Relaxed structures: P-3m1 La2O3(01-11) on Fd-3m Ge(111)

2 cells of La2O3(01-11) on 4 of Ge(111), with [2-1-10] along [10-1]; the film is strained by +1.9% and −0.5% in the plane and −0.9% along its normal. The learned potential PET-MAD placed the film on the substrate, for up to three pairs of terminations. DFT then relaxed up to 6 Å on each side of the interface, with the rest of the substrate held and the rest of the film rigid, and the same atoms of each slab alone.

The interface (56 Ge, 4 H, 28 La and 42 O atoms), relaxed in r2SCAN+rVV10:
130
Lattice="4.0008 0 0 0 13.8592 0 0 0 57.6" pbc="T T F"
H 2.011 1.156 7.167
H 0.011 4.621 7.167
H 2.011 8.085 7.167
H 0.011 11.55 7.167
Ge 2.009 1.157 8.709
Ge 0.009 4.622 8.709
Ge 2.009 8.086 8.709
Ge 0.009 11.551 8.709
Ge 0.008 2.312 9.488
Ge 2.008 5.776 9.488
Ge 0.008 9.241 9.488
Ge 2.008 12.706 9.488
Ge 0.007 2.311 11.933
Ge 2.008 5.775 11.933
Ge 0.007 9.24 11.933
Ge 2.008 12.705 11.933
Ge 0.007 0 12.755
Ge 2.007 3.465 12.755
Ge 0.007 6.93 12.755
Ge 2.007 10.395 12.755
Ge 0 0 15.204
Ge 2 3.465 15.204
Ge 0 6.93 15.204
Ge 2 10.394 15.204
Ge 2 1.155 16.021
Ge 0 4.62 16.021
Ge 2 8.085 16.021
Ge 0 11.549 16.021
Ge 2 1.155 18.471
Ge 0 4.62 18.471
Ge 2 8.085 18.471
Ge 0 11.549 18.471
Ge 0 2.31 19.288
Ge 2 5.775 19.288
Ge 0 9.239 19.288
Ge 2 12.704 19.288
Ge 0 2.31 21.738
Ge 2 5.775 21.738
Ge 0 9.239 21.738
Ge 2 12.704 21.738
Ge 0 0 22.554
Ge 2 3.465 22.554
Ge 0 6.93 22.554
Ge 2 10.394 22.554
Ge 3.994 0.016 25.013
Ge 1.951 3.476 24.999
Ge 0.004 6.946 25.013
Ge 2.046 10.405 24.999
Ge 1.985 1.176 25.821
Ge 3.94 4.63 25.828
Ge 2.013 8.106 25.82
Ge 0.057 11.56 25.828
Ge 1.985 1.285 28.259
Ge 3.852 4.538 28.285
Ge 2.012 8.215 28.259
Ge 0.144 11.467 28.285
Ge 1.811 5.861 28.946
Ge 2.184 12.79 28.946
Ge 3.972 2.279 29.349
Ge 0.025 9.209 29.349
O 1.608 5.932 30.796
O 2.386 12.861 30.797
La 3.551 4.734 31.734
La 0.439 11.663 31.734
La 2.466 1.127 32.091
La 1.526 8.056 32.091
O 1.536 3.307 32.291
O 2.456 10.236 32.291
O 0.502 0.078 32.716
O 3.49 7.007 32.717
O 3.339 4.546 34.069
O 0.651 11.476 34.069
La 1.345 3.46 34.705
La 2.644 10.391 34.705
O 2.695 1.383 34.769
O 1.297 8.312 34.77
La 3.262 6.646 35.157
La 0.727 13.576 35.157
O 1.244 5.553 35.907
O 2.746 12.483 35.908
O 0.994 2.828 36.995
O 2.994 9.757 36.995
La 2.996 1.697 37.63
La 0.995 8.627 37.63
O 2.994 6.777 37.904
O 0.994 13.706 37.904
La 0.997 4.926 38.181
La 2.997 11.855 38.181
O 2.997 3.798 38.821
O 0.997 10.727 38.821
O 2.994 1.177 39.934
O 0.994 8.107 39.934
La 0.995 0.046 40.569
La 2.996 6.976 40.569
O 0.994 5.126 40.843
O 2.994 12.056 40.843
La 2.997 3.275 41.12
La 0.997 10.205 41.12
O 0.997 2.147 41.759
O 2.997 9.077 41.759
O 2.994 6.456 42.872
O 0.994 13.385 42.872
La 0.995 5.325 43.507
La 2.996 12.255 43.507
O 2.994 3.475 43.781
O 0.994 10.405 43.781
La 0.997 1.624 44.058
La 2.997 8.554 44.058
O 2.997 0.496 44.698
O 0.997 7.426 44.698
O 0.993 4.763 45.787
O 2.993 11.693 45.787
La 2.993 3.668 46.399
La 0.993 10.597 46.399
O 0.99 1.838 46.787
O 2.99 8.767 46.787
La 0.994 6.882 47.02
La 2.994 13.812 47.02
O 2.995 5.746 47.617
O 0.995 12.675 47.617
O 2.991 3.178 48.683
O 0.991 10.108 48.683
La 0.989 2.083 49.293
La 2.99 9.012 49.293
O 2.993 0.309 49.447
O 0.992 7.239 49.447
La 2.99 5.223 49.883
La 0.99 12.152 49.883
O 0.992 4.121 50.434
O 2.992 11.051 50.434

The strained slab of P-3m1 La2O3(01-11) alone (28 La and 42 O atoms), relaxed in r2SCAN+rVV10:
70
Lattice="4.0008 0 0 0 13.8592 0 0 0 33.6" pbc="T T F"
O 0.991 6.178 7.17
O 2.991 13.108 7.17
La 2.992 5.087 7.743
La 0.991 12.017 7.743
O 0.987 3.072 8.164
O 2.987 10.002 8.164
La 2.991 1.299 8.309
La 0.991 8.229 8.309
O 0.991 0.207 8.932
O 2.991 7.137 8.932
O 2.99 4.541 10.005
O 0.989 11.47 10.005
La 0.99 3.409 10.614
La 2.99 10.339 10.614
O 2.991 1.526 10.834
O 0.991 8.455 10.834
La 2.99 6.621 11.219
La 0.99 13.55 11.219
O 0.99 5.534 11.857
O 2.99 12.463 11.857
O 0.989 2.845 12.949
O 2.99 9.775 12.949
La 2.991 1.714 13.584
La 0.991 8.644 13.584
O 2.99 6.794 13.858
O 0.989 13.724 13.858
La 0.992 4.943 14.135
La 2.993 11.873 14.135
O 2.993 3.816 14.774
O 0.992 10.745 14.774
O 2.99 1.195 15.887
O 0.989 8.124 15.887
La 0.991 0.064 16.522
La 2.991 6.994 16.522
O 0.989 5.144 16.796
O 2.99 12.073 16.796
La 2.993 3.293 17.073
La 0.992 10.222 17.073
O 0.992 2.165 17.713
O 2.993 9.095 17.713
O 2.99 6.473 18.826
O 0.989 13.403 18.826
La 0.991 5.343 19.461
La 2.991 12.272 19.461
O 2.99 3.493 19.735
O 0.989 10.422 19.735
La 0.992 1.642 20.012
La 2.993 8.572 20.012
O 2.993 0.514 20.651
O 0.992 7.444 20.651
O 0.988 4.781 21.741
O 2.989 11.711 21.741
La 2.989 3.686 22.353
La 0.989 10.615 22.353
O 0.985 1.856 22.741
O 2.986 8.785 22.741
La 0.989 6.9 22.973
La 2.99 13.829 22.973
O 2.991 5.764 23.571
O 0.99 12.693 23.571
O 2.987 3.196 24.636
O 0.986 10.125 24.636
La 0.985 2.1 25.247
La 2.985 9.03 25.247
O 2.988 0.327 25.401
O 0.988 7.256 25.401
La 2.986 5.24 25.837
La 0.986 12.17 25.837
O 0.987 4.139 26.388
O 2.988 11.068 26.388
